Relaxed structures from a DFT study of Se on Si's site at the single Shockley stacking fault (4,2) on (0001) in SiC (P63mc)

They can include metastable forms and reference structures, such as a clean host or a free molecule. Learned potentials proposed many of the starting structures, and made any amorphous part.

A guest at one site (C144SeSi143), relaxed in r2SCAN:
288
Lattice="9.2357 -5.3322 0 0 10.6644 0 -1.5393 -0.8887 30.214" pbc="T T T"
Si 4.619 -2.667 0.007
Si 7.698 -2.667 0.007
Si 0.001 0 0.007
Si 3.08 -0.001 0.006
Si 6.158 0 0.006
Si 1.54 2.666 0.006
Si 4.619 2.666 0.006
Si 7.697 2.666 0.007
Si 0.001 5.332 0.007
Si 3.08 5.332 0.006
Si 6.158 5.332 0.007
Si 1.54 7.998 0.007
C 4.618 -2.667 1.899
C 7.697 -2.667 1.899
C 0.001 -0.001 1.898
C 3.079 -0.001 1.898
C 6.158 -0.001 1.898
C 1.54 2.665 1.898
C 4.619 2.665 1.898
C 7.697 2.666 1.899
C 0.001 5.331 1.899
C 3.079 5.332 1.898
C 6.158 5.331 1.899
C 1.54 7.998 1.899
Si 6.158 -3.555 2.522
Si 1.54 -0.889 2.522
Si 4.618 -0.889 2.521
Si 7.697 -0.889 2.522
Si 0.001 1.777 2.522
Si 3.079 1.777 2.521
Si 6.158 1.777 2.522
Si 1.54 4.443 2.522
Si 4.618 4.443 2.522
Si 7.697 4.443 2.522
Si 0.001 7.109 2.522
Si 3.079 7.109 2.522
C 6.157 -3.556 4.408
C 1.54 -0.889 4.408
C 4.618 -0.89 4.408
C 7.697 -0.889 4.408
C 0 1.777 4.408
C 3.079 1.777 4.408
C 6.157 1.777 4.408
C 1.54 4.443 4.408
C 4.618 4.443 4.408
C 7.697 4.443 4.408
C 0 7.109 4.408
C 3.079 7.109 4.408
Si 7.697 -4.444 5.033
Si 3.079 -1.778 5.033
Si 6.157 -1.778 5.033
Si 1.54 0.888 5.033
Si 4.618 0.888 5.033
Si 7.697 0.888 5.033
Si 0 3.554 5.033
Si 3.079 3.554 5.033
Si 6.157 3.554 5.033
Si 1.539 6.22 5.033
Si 4.618 6.22 5.033
Si 0 8.886 5.033
C 7.696 -4.445 6.919
C 3.079 -1.778 6.919
C 6.157 -1.778 6.919
C 1.539 0.888 6.919
C 4.618 0.887 6.919
C 7.696 0.888 6.919
C 0 3.554 6.919
C 3.078 3.554 6.919
C 6.157 3.554 6.919
C 1.539 6.22 6.919
C 4.618 6.22 6.919
C -0.001 8.886 6.919
Si 4.618 -2.667 7.549
Si 7.697 -2.667 7.548
Si 0 -0.001 7.549
Si 3.078 -0.001 7.549
Si 6.157 -0.001 7.549
Si 1.539 2.665 7.549
Si 4.617 2.665 7.548
Si 7.696 2.665 7.549
Si 0 5.332 7.549
Si 3.078 5.332 7.549
Si 6.156 5.331 7.549
Si 1.539 7.998 7.548
C 4.618 -2.668 9.442
C 7.697 -2.668 9.438
C -0.001 -0.001 9.441
C 3.078 -0.001 9.441
C 6.157 -0.002 9.442
C 1.539 2.665 9.441
C 4.615 2.664 9.438
C 7.695 2.665 9.442
C -0.001 5.332 9.442
C 3.078 5.332 9.442
C 6.156 5.331 9.442
C 1.539 7.999 9.438
Si 7.695 -4.445 10.063
Si 3.078 -1.779 10.064
Si 6.16 -1.78 10.062
Si 1.539 0.888 10.064
Si 4.617 0.887 10.063
Si 7.696 0.888 10.067
Si -0.001 3.554 10.064
Si 3.078 3.554 10.063
Si 6.153 3.551 10.061
Si 1.539 6.224 10.062
Si 4.617 6.22 10.067
Si -0.001 8.886 10.063
C 7.695 -4.446 11.95
C 6.163 -1.783 11.947
C 4.617 0.886 11.95
C 6.148 3.549 11.945
C 3.076 3.555 11.95
C 1.538 6.228 11.947
C -0.003 8.886 11.95
C 3.079 -1.778 11.95
C 1.538 0.887 11.951
C 7.696 0.888 11.956
C 0 3.555 11.95
C 4.617 6.22 11.956
Si 6.159 -3.558 12.581
Si 1.538 -0.891 12.575
Si 4.626 -0.895 12.566
Si 7.698 -0.891 12.581
Si -0.002 1.777 12.575
Si 3.079 1.777 12.574
Si 6.154 1.774 12.58
Si 4.614 4.441 12.58
Si 7.684 4.436 12.564
Si 1.538 4.453 12.566
Si -0.001 7.112 12.581
Si 3.078 7.111 12.581
C 4.634 -0.9 14.446
C 7.675 4.43 14.441
C 1.538 4.463 14.445
C 6.16 -3.56 14.472
C 1.538 -0.889 14.466
C 7.701 -0.891 14.471
C 0 1.775 14.466
C 3.078 1.776 14.465
C 6.152 1.772 14.471
C 4.611 4.441 14.471
C -0.002 7.114 14.471
C 3.079 7.114 14.471
Si 4.623 -2.67 15.097
Si 7.698 -2.669 15.1
Si -0.028 -0.017 15.053
Si 3.101 -0.014 15.055
Si 6.162 -0.005 15.097
Si 1.539 2.692 15.055
Si 4.616 2.664 15.1
Si 7.688 2.662 15.096
Si 0 5.338 15.096
Si 3.077 5.338 15.097
Si 6.15 5.326 15.096
Si 1.539 8 15.1
C -0.184 -0.108 16.899
C 3.245 -0.092 16.911
C 1.545 2.86 16.909
C 4.635 -2.681 16.989
C 7.703 -2.671 16.994
C 6.18 -0.009 16.989
C 7.677 2.646 16.988
C 4.613 2.663 16.993
C 6.131 5.325 16.988
C -0.004 5.354 16.989
C 3.083 5.356 16.989
C 1.539 8.005 16.994
Si 7.655 -4.452 17.623
Si 3.102 -1.809 17.627
Si 6.163 -1.782 17.625
Se 1.539 0.888 17.606
Si 4.659 0.885 17.628
Si 7.697 0.887 17.625
Si -0.014 3.59 17.626
Si 3.097 3.592 17.627
Si 6.152 3.551 17.624
Si 1.539 6.227 17.625
Si 4.617 6.221 17.625
Si -0.027 8.853 17.623
C 7.699 -4.449 19.521
C 3.084 -1.774 19.523
C 6.162 -1.779 19.521
C 4.621 0.884 19.524
C 7.699 0.888 19.522
C 0.007 3.556 19.522
C 3.078 3.558 19.523
C 6.156 3.553 19.521
C 1.541 6.224 19.521
C 4.62 6.221 19.522
C -0.002 8.89 19.521
C 1.546 0.89 19.805
Si 7.701 -2.668 20.148
Si 4.618 2.665 20.149
Si 1.541 8.002 20.148
Si 4.624 -2.667 20.151
Si -0.015 -0.01 20.195
Si 3.101 -0.01 20.198
Si 6.162 -0.003 20.152
Si 1.543 2.688 20.198
Si 7.695 2.665 20.15
Si 0.003 5.335 20.151
Si 3.08 5.336 20.151
Si 6.157 5.33 20.15
C 4.624 -2.667 22.04
C 7.701 -2.668 22.037
C 6.162 -0.003 22.04
C 4.618 2.665 22.038
C 7.695 2.665 22.039
C 0.004 5.336 22.04
C 3.08 5.336 22.04
C 6.157 5.329 22.039
C 1.541 8.001 22.037
C -0.016 -0.011 22.074
C 3.101 -0.011 22.077
C 1.542 2.689 22.076
Si 6.161 -3.558 22.671
Si 1.542 -0.89 22.682
Si 4.632 -0.896 22.69
Si 7.702 -0.889 22.671
Si 0.002 1.778 22.682
Si 3.082 1.778 22.683
Si 6.158 1.775 22.671
Si 4.617 4.444 22.671
Si 7.687 4.437 22.689
Si 1.542 4.458 22.69
Si 0.001 7.112 22.671
Si 3.082 7.113 22.671
C 6.16 -3.557 24.565
C 1.541 -0.89 24.573
C 4.627 -0.893 24.578
C 7.701 -0.889 24.566
C 0.001 1.778 24.573
C 3.081 1.778 24.573
C 6.158 1.775 24.566
C 4.618 4.443 24.565
C 7.692 4.439 24.577
C 1.541 4.452 24.578
C 0.001 7.112 24.565
C 3.082 7.112 24.566
Si 4.622 -2.669 25.194
Si 7.698 -2.666 25.192
Si 0 -0.001 25.193
Si 3.083 -0.002 25.194
Si 6.162 -0.001 25.194
Si 1.541 2.669 25.194
Si 4.62 2.666 25.192
Si 7.696 2.664 25.194
Si 0.001 5.335 25.194
Si 3.081 5.335 25.194
Si 6.156 5.331 25.194
Si 1.541 7.998 25.192
C 4.62 -2.668 27.08
C 7.697 -2.666 27.079
C 0.001 -0.001 27.08
C 3.081 -0.001 27.08
C 6.16 0 27.08
C 1.541 2.666 27.08
C 4.62 2.666 27.079
C 7.698 2.664 27.08
C 0 5.333 27.08
C 3.081 5.333 27.08
C 6.157 5.332 27.08
C 1.541 7.997 27.079
Si 7.697 -4.444 27.704
Si 3.08 -1.778 27.704
Si 6.159 -1.778 27.705
Si 1.541 0.888 27.704
Si 4.62 0.889 27.704
Si 7.698 0.888 27.707
Si 0.001 3.555 27.704
Si 3.08 3.555 27.704
Si 6.159 3.555 27.705
Si 1.541 6.221 27.705
Si 4.619 6.221 27.707
Si 0.001 8.886 27.704
C 7.697 -4.444 29.591
C 3.08 -1.778 29.591
C 6.158 -1.778 29.591
C 1.54 0.888 29.59
C 4.619 0.888 29.591
C 7.698 0.888 29.592
C 0.001 3.554 29.591
C 3.08 3.554 29.591
C 6.158 3.554 29.591
C 1.54 6.22 29.591
C 4.619 6.22 29.592
C 0.001 8.886 29.591

A guest at one site (C144SeSi143), relaxed in r2SCAN:
288
Lattice="9.2357 -5.3322 0 0 10.6644 0 -1.5393 -0.8887 30.214" pbc="T T T"
Si 4.62 -2.666 0.002
Si 7.699 -2.666 0.003
Si 0.002 0 0.002
Si 3.081 0 0.002
Si 6.159 0 0.002
Si 1.541 2.666 0.002
Si 4.62 2.666 0.002
Si 7.699 2.667 0.002
Si 0.002 5.333 0.002
Si 3.081 5.333 0.002
Si 6.159 5.332 0.002
Si 1.542 7.999 0.003
C 4.617 -2.668 1.894
C 7.696 -2.668 1.895
C -0.001 -0.001 1.894
C 3.078 -0.001 1.894
C 6.156 -0.002 1.894
C 1.538 2.665 1.894
C 4.617 2.665 1.894
C 7.695 2.665 1.895
C -0.001 5.331 1.894
C 3.078 5.331 1.894
C 6.156 5.331 1.895
C 1.539 7.997 1.895
Si 6.156 -3.557 2.519
Si 1.538 -0.89 2.519
Si 4.617 -0.891 2.519
Si 7.695 -0.89 2.519
Si -0.001 1.776 2.519
Si 3.077 1.776 2.519
Si 6.156 1.776 2.519
Si 1.538 4.442 2.519
Si 4.616 4.442 2.519
Si 7.695 4.442 2.519
Si -0.001 7.108 2.519
Si 3.077 7.108 2.519
C 6.153 -3.558 4.406
C 1.535 -0.892 4.406
C 4.614 -0.892 4.405
C 7.692 -0.892 4.406
C -0.004 1.774 4.406
C 3.074 1.774 4.405
C 6.153 1.774 4.406
C 1.535 4.44 4.405
C 4.613 4.44 4.406
C 7.692 4.44 4.406
C -0.004 7.106 4.406
C 3.074 7.106 4.406
Si 7.692 -4.447 5.032
Si 3.074 -1.781 5.032
Si 6.152 -1.781 5.032
Si 1.535 0.885 5.032
Si 4.613 0.884 5.032
Si 7.692 0.885 5.032
Si -0.005 3.551 5.032
Si 3.073 3.551 5.032
Si 6.152 3.551 5.032
Si 1.534 6.217 5.032
Si 4.613 6.217 5.032
Si -0.005 8.883 5.032
C 7.689 -4.449 6.918
C 3.071 -1.783 6.919
C 6.149 -1.783 6.919
C 1.532 0.883 6.918
C 4.61 0.882 6.917
C 7.689 0.883 6.919
C -0.008 3.55 6.919
C 3.07 3.55 6.917
C 6.149 3.549 6.918
C 1.532 6.216 6.919
C 4.61 6.216 6.919
C -0.007 8.882 6.918
Si 7.688 -2.671 7.55
Si -0.008 -0.006 7.55
Si 3.07 -0.006 7.55
Si 1.531 2.66 7.55
Si 4.608 2.659 7.547
Si 7.688 2.66 7.549
Si 6.149 5.327 7.549
Si 1.531 7.993 7.55
Si 4.61 -2.672 7.551
Si 6.149 -0.006 7.55
Si -0.008 5.327 7.551
Si 3.071 5.327 7.55
C 4.607 -2.673 9.444
C 7.686 -2.673 9.441
C -0.011 -0.007 9.442
C 3.067 -0.008 9.442
C 6.147 -0.007 9.443
C 1.527 2.659 9.442
C 4.603 2.656 9.436
C 7.685 2.659 9.441
C -0.01 5.325 9.444
C 3.068 5.325 9.443
C 6.146 5.325 9.441
C 1.529 7.991 9.441
Si 7.685 -4.45 10.066
Si 3.067 -1.785 10.068
Si 6.147 -1.785 10.067
Si 1.527 0.881 10.068
Si 4.605 0.881 10.065
Si 7.686 0.882 10.069
Si -0.011 3.547 10.068
Si 3.066 3.547 10.065
Si 6.14 3.544 10.058
Si 1.529 6.215 10.067
Si 4.608 6.214 10.069
Si -0.011 8.879 10.066
C 6.13 3.538 11.936
C 7.683 -4.453 11.952
C 3.065 -1.785 11.956
C 6.147 -1.787 11.955
C 1.526 0.88 11.956
C 4.603 0.878 11.953
C 7.684 0.881 11.957
C -0.013 3.545 11.956
C 3.062 3.546 11.953
C 1.527 6.216 11.955
C 4.606 6.213 11.957
C -0.014 8.879 11.952
Si 6.147 -3.565 12.584
Si 1.523 -0.896 12.585
Si 4.608 -0.9 12.577
Si 7.685 -0.897 12.584
Si -0.014 1.766 12.585
Si 3.065 1.769 12.578
Si 6.141 1.767 12.579
Si 1.525 4.44 12.577
Si 4.601 4.433 12.579
Si 7.666 4.425 12.558
Si -0.013 7.104 12.584
Si 3.067 7.103 12.584
C 7.647 4.414 14.419
C 6.149 -3.565 14.474
C 1.523 -0.891 14.479
C 4.613 -0.903 14.465
C 7.688 -0.898 14.473
C -0.009 1.763 14.479
C 3.068 1.771 14.473
C 6.138 1.762 14.467
C 1.526 4.445 14.465
C 4.596 4.434 14.467
C -0.012 7.106 14.474
C 3.067 7.106 14.473
Si 4.611 -2.677 15.099
Si 7.69 -2.676 15.104
Si -0.067 -0.04 15.075
Si 3.079 -0.01 15.07
Si 6.152 -0.011 15.1
Si 1.531 2.671 15.07
Si 4.611 2.661 15.101
Si 7.673 2.654 15.095
Si -0.012 5.33 15.099
Si 3.067 5.332 15.1
Si 6.135 5.316 15.095
Si 1.529 7.997 15.104
C -0.32 -0.186 16.863
C 4.621 -2.668 16.989
C 7.702 -2.679 16.995
C 3.234 -0.039 16.963
C 6.179 -0.022 16.989
C 7.662 2.608 16.986
C 4.621 2.667 16.992
C 1.585 2.82 16.963
C 0.001 5.335 16.989
C 6.09 5.33 16.986
C 3.072 5.361 16.989
C 1.532 8.008 16.995
Si 7.64 -4.478 17.598
Si 3.09 -1.8 17.631
Si 6.162 -1.787 17.623
Se 1.593 0.919 17.633
Si 4.683 0.898 17.634
Si 7.695 0.866 17.62
Si -0.013 3.574 17.631
Si 3.12 3.605 17.634
Si 6.158 3.554 17.612
Si 1.534 6.228 17.623
Si 4.599 6.229 17.62
Si -0.057 8.853 17.598
C 7.704 -4.443 19.506
C 3.089 -1.766 19.523
C 6.169 -1.775 19.519
C 4.646 0.895 19.526
C 7.71 0.888 19.519
C 0.016 3.557 19.523
C 3.099 3.575 19.526
C 6.168 3.56 19.514
C 1.548 6.228 19.519
C 4.625 6.231 19.519
C 0.005 8.892 19.506
C 1.593 0.919 19.678
Si 4.631 -2.661 20.147
Si 7.707 -2.669 20.14
Si -0.006 -0.005 20.145
Si 4.636 2.675 20.149
Si 7.705 2.67 20.139
Si 0.012 5.34 20.147
Si 6.166 5.336 20.139
Si 1.543 8.007 20.14
Si 3.134 -0.003 20.182
Si 6.18 0 20.151
Si 1.566 2.713 20.181
Si 3.091 5.35 20.151
C 4.63 -2.66 22.035
C 7.709 -2.663 22.03
C 0.012 0.006 22.033
C 6.172 0.002 22.038
C 4.63 2.672 22.036
C 7.706 2.671 22.03
C 0.012 5.339 22.035
C 3.089 5.343 22.038
C 6.167 5.336 22.03
C 1.549 8.006 22.03
C 3.104 0 22.056
C 1.553 2.686 22.056
Si 6.169 -3.552 22.664
Si 1.552 -0.885 22.667
Si 4.639 -0.889 22.68
Si 7.71 -0.885 22.667
Si 0.011 1.785 22.667
Si 3.094 1.785 22.674
Si 6.17 1.782 22.666
Si 7.705 4.447 22.665
Si 1.551 4.461 22.68
Si 4.629 4.451 22.666
Si 0.01 7.117 22.664
Si 3.089 7.118 22.667
C 6.167 -3.551 24.558
C 1.548 -0.884 24.559
C 4.631 -0.886 24.568
C 7.707 -0.886 24.56
C 0.009 1.781 24.559
C 3.089 1.782 24.564
C 6.166 1.781 24.56
C 4.626 4.448 24.56
C 7.705 4.447 24.558
C 1.549 4.452 24.568
C 0.009 7.115 24.558
C 3.088 7.116 24.56
Si 4.628 -2.664 25.187
Si 7.705 -2.663 25.185
Si 0.008 0.004 25.184
Si 3.088 0.003 25.186
Si 6.169 0.004 25.187
Si 1.548 2.671 25.186
Si 4.628 2.671 25.186
Si 7.705 2.67 25.184
Si 0.008 5.338 25.187
Si 3.088 5.339 25.187
Si 6.166 5.336 25.184
Si 1.547 8.003 25.185
C 4.624 -2.665 27.073
C 7.702 -2.664 27.071
C 0.006 0.002 27.071
C 3.085 0.002 27.072
C 6.164 0.003 27.073
C 1.545 2.669 27.072
C 4.624 2.669 27.072
C 7.702 2.669 27.071
C 0.005 5.336 27.073
C 3.086 5.335 27.073
C 6.163 5.335 27.071
C 1.545 8.001 27.071
Si 7.702 -4.441 27.698
Si 3.084 -1.776 27.699
Si 6.163 -1.775 27.699
Si 1.545 0.891 27.698
Si 4.624 0.891 27.699
Si 7.702 0.892 27.7
Si 0.005 3.557 27.699
Si 3.084 3.557 27.699
Si 6.163 3.557 27.698
Si 1.545 6.223 27.699
Si 4.624 6.223 27.7
Si 0.005 8.889 27.698
C 7.699 -4.443 29.585
C 3.081 -1.777 29.585
C 6.16 -1.777 29.585
C 1.542 0.889 29.585
C 4.621 0.889 29.585
C 7.699 0.89 29.586
C 0.003 3.556 29.585
C 3.081 3.555 29.585
C 6.16 3.555 29.585
C 1.542 6.222 29.585
C 4.621 6.221 29.586
C 0.003 8.888 29.585

A guest at one site (C144SeSi143), relaxed in r2SCAN:
288
Lattice="9.2357 -5.3322 0 0 10.6644 0 -1.5393 -0.8887 30.214" pbc="T T T"
Si 4.619 -2.667 0.002
Si 7.697 -2.667 0.002
Si 0.001 -0.001 0.002
Si 3.08 -0.001 0.002
Si 6.158 -0.001 0.002
Si 1.54 2.665 0.002
Si 4.619 2.665 0.002
Si 7.697 2.665 0.002
Si 0.001 5.331 0.002
Si 3.08 5.331 0.002
Si 6.158 5.331 0.002
Si 1.54 7.997 0.002
C 4.619 -2.667 1.894
C 7.698 -2.667 1.894
C 0.002 -0.001 1.894
C 3.08 -0.001 1.894
C 6.159 -0.001 1.894
C 1.541 2.665 1.894
C 4.619 2.665 1.894
C 7.698 2.665 1.894
C 0.002 5.331 1.894
C 3.08 5.331 1.894
C 6.159 5.331 1.894
C 1.541 7.997 1.894
Si 6.159 -3.556 2.519
Si 1.541 -0.89 2.519
Si 4.62 -0.89 2.519
Si 7.698 -0.89 2.519
Si 0.002 1.776 2.519
Si 3.08 1.776 2.519
Si 6.159 1.776 2.519
Si 1.541 4.442 2.519
Si 4.62 4.442 2.519
Si 7.698 4.442 2.519
Si 0.002 7.108 2.519
Si 3.08 7.108 2.519
C 6.159 -3.556 4.405
C 1.542 -0.89 4.405
C 4.62 -0.89 4.405
C 7.699 -0.89 4.405
C 0.002 1.776 4.405
C 3.081 1.776 4.405
C 6.159 1.776 4.405
C 1.542 4.442 4.405
C 4.62 4.442 4.405
C 7.699 4.442 4.405
C 0.002 7.108 4.405
C 3.081 7.108 4.405
Si 7.699 -4.445 5.032
Si 3.081 -1.779 5.032
Si 6.159 -1.779 5.032
Si 1.542 0.887 5.032
Si 4.62 0.887 5.032
Si 7.699 0.887 5.032
Si 0.002 3.553 5.032
Si 3.081 3.553 5.032
Si 6.159 3.553 5.032
Si 1.542 6.219 5.032
Si 4.62 6.219 5.032
Si 0.002 8.885 5.032
C 7.699 -4.446 6.918
C 3.082 -1.779 6.918
C 6.16 -1.779 6.917
C 1.542 0.887 6.918
C 4.621 0.887 6.918
C 7.699 0.887 6.918
C 0.003 3.553 6.918
C 3.081 3.553 6.918
C 6.16 3.553 6.918
C 1.542 6.219 6.918
C 4.621 6.219 6.918
C 0.003 8.885 6.918
Si 4.621 -2.668 7.549
Si 7.7 -2.668 7.548
Si 0.003 -0.002 7.549
Si 3.082 -0.002 7.549
Si 6.16 -0.002 7.549
Si 1.542 2.664 7.549
Si 4.62 2.664 7.549
Si 7.699 2.664 7.55
Si 0.003 5.33 7.55
Si 3.081 5.33 7.55
Si 6.16 5.33 7.55
Si 1.542 7.997 7.549
C 4.622 -2.669 9.441
C 7.701 -2.669 9.439
C 0.003 -0.002 9.441
C 3.083 -0.003 9.441
C 6.161 -0.003 9.441
C 1.543 2.664 9.441
C 4.62 2.663 9.44
C 7.699 2.664 9.442
C 0.003 5.33 9.442
C 3.082 5.33 9.442
C 6.16 5.33 9.442
C 1.543 7.997 9.44
Si 7.7 -4.446 10.065
Si 3.083 -1.78 10.065
Si 6.162 -1.781 10.065
Si 1.543 0.886 10.065
Si 4.622 0.886 10.065
Si 7.7 0.887 10.067
Si 0.003 3.552 10.065
Si 3.082 3.552 10.066
Si 6.159 3.551 10.065
Si 1.543 6.221 10.065
Si 4.621 6.219 10.067
Si 0.003 8.885 10.066
C 6.164 -1.782 11.949
C 7.7 -4.446 11.952
C 3.085 -1.781 11.95
C 1.544 0.886 11.952
C 4.624 0.884 11.95
C 7.7 0.887 11.955
C 0.004 3.553 11.952
C 3.081 3.552 11.953
C 6.157 3.55 11.951
C 1.543 6.223 11.951
C 4.621 6.218 11.955
C 0.004 8.886 11.953
Si 6.16 -3.558 12.581
Si 1.549 -0.892 12.578
Si 4.626 -0.894 12.579
Si 7.7 -0.891 12.581
Si 0.005 1.774 12.575
Si 3.086 1.77 12.578
Si 6.159 1.774 12.582
Si 1.542 4.448 12.573
Si 4.619 4.441 12.582
Si 7.694 4.439 12.573
Si 0.003 7.109 12.582
Si 3.083 7.109 12.582
C 6.16 -3.559 14.468
C 1.55 -0.894 14.463
C 4.627 -0.894 14.456
C 7.701 -0.889 14.468
C 0.007 1.773 14.471
C 3.088 1.77 14.463
C 6.158 1.774 14.472
C 4.617 4.441 14.471
C 7.686 4.438 14.46
C 1.539 4.455 14.46
C 0.002 7.111 14.471
C 3.082 7.11 14.472
Si 0.004 -0.022 15.044
Si 1.56 2.673 15.044
Si 4.623 -2.664 15.099
Si 7.693 -2.665 15.093
Si 3.089 -0.006 15.12
Si 6.157 -0.006 15.099
Si 4.618 2.662 15.1
Si 7.696 2.662 15.097
Si -0.002 5.336 15.099
Si 3.081 5.334 15.097
Si 6.153 5.332 15.099
Si 1.542 7.999 15.1
C -0.122 -0.103 16.912
C 1.567 2.823 16.912
C 4.621 -2.678 16.989
C 7.684 -2.659 16.975
C 3.154 -0.044 16.955
C 6.169 0.003 16.989
C 4.625 2.661 16.991
C 7.687 2.66 16.989
C 3.079 5.342 16.989
C 6.137 5.327 16.99
C -0.007 5.352 16.99
C 1.547 7.994 16.991
Si 7.664 -4.43 17.626
Si 3.086 -1.756 17.605
Si 6.148 -1.772 17.608
Si 4.603 0.87 17.604
Si 7.69 0.889 17.618
Si -0.028 3.576 17.626
Si 3.123 3.578 17.62
Si 6.156 3.553 17.621
Si 1.54 6.222 17.62
Si 4.614 6.225 17.618
Si 0.002 8.836 17.62
Se 1.075 1.157 17.791
C 7.685 -4.452 19.523
C 3.08 -1.782 19.512
C 6.158 -1.778 19.511
C 4.622 0.889 19.512
C 7.696 0.892 19.517
C 0.001 3.568 19.523
C 3.078 3.553 19.517
C 6.155 3.553 19.519
C 1.539 6.223 19.519
C 4.615 6.219 19.517
C 0.001 8.888 19.517
C 1.54 0.888 19.657
Si 4.62 -2.668 20.137
Si 7.695 -2.666 20.14
Si 3.117 -0.023 20.145
Si 6.159 -0.001 20.137
Si 4.619 2.659 20.142
Si 7.691 2.664 20.143
Si -0.002 5.344 20.148
Si 3.078 5.337 20.143
Si 6.146 5.327 20.148
Si 1.545 8 20.142
Si -0.042 -0.021 20.193
Si 1.536 2.712 20.193
C 4.619 -2.666 22.029
C 7.697 -2.667 22.031
C 3.081 -0.002 22.037
C 6.157 -0.001 22.029
C 4.617 2.665 22.032
C 7.695 2.666 22.033
C 0 5.336 22.037
C 3.077 5.333 22.033
C 6.153 5.33 22.037
C 1.539 7.999 22.032
C -0.008 -0.005 22.059
C 1.54 2.675 22.059
Si 6.156 -3.555 22.664
Si 1.543 -0.893 22.671
Si 4.622 -0.891 22.667
Si 7.696 -0.888 22.664
Si -0.006 1.78 22.675
Si 3.083 1.776 22.671
Si 6.156 1.775 22.664
Si 4.615 4.442 22.667
Si 7.686 4.438 22.678
Si 1.538 4.455 22.678
Si -0.001 7.112 22.667
Si 3.08 7.111 22.664
C 6.157 -3.555 24.558
C 1.54 -0.889 24.562
C 4.619 -0.89 24.56
C 7.697 -0.889 24.558
C -0.001 1.778 24.564
C 3.079 1.776 24.562
C 6.157 1.776 24.558
C 1.539 4.447 24.566
C 4.616 4.443 24.56
C 7.693 4.442 24.566
C 0 7.111 24.56
C 3.079 7.11 24.558
Si 4.618 -2.667 25.184
Si 7.695 -2.666 25.186
Si -0.001 -0.001 25.187
Si 3.08 -0.001 25.186
Si 6.158 -0.001 25.184
Si 1.54 2.667 25.187
Si 4.618 2.665 25.185
Si 7.695 2.664 25.187
Si -0.001 5.334 25.186
Si 3.079 5.334 25.187
Si 6.155 5.332 25.186
Si 1.54 7.998 25.185
C 4.618 -2.667 27.071
C 7.696 -2.666 27.072
C 0 -0.001 27.072
C 3.079 -0.001 27.072
C 6.158 -0.001 27.071
C 1.54 2.666 27.072
C 4.619 2.665 27.072
C 7.696 2.665 27.073
C 0 5.332 27.072
C 3.079 5.332 27.073
C 6.157 5.332 27.072
C 1.54 7.997 27.072
Si 7.697 -4.444 27.699
Si 3.079 -1.778 27.699
Si 6.157 -1.778 27.698
Si 1.54 0.888 27.699
Si 4.619 0.888 27.699
Si 7.696 0.888 27.7
Si 0 3.554 27.699
Si 3.079 3.554 27.699
Si 6.157 3.554 27.699
Si 1.54 6.22 27.699
Si 4.618 6.221 27.7
Si 0 8.886 27.699
C 7.697 -4.444 29.585
C 3.08 -1.778 29.585
C 6.158 -1.778 29.584
C 1.54 0.888 29.584
C 4.619 0.888 29.585
C 7.697 0.888 29.585
C 0.001 3.554 29.585
C 3.08 3.554 29.585
C 6.158 3.554 29.585
C 1.54 6.22 29.585
C 4.619 6.22 29.585
C 0.001 8.886 29.585
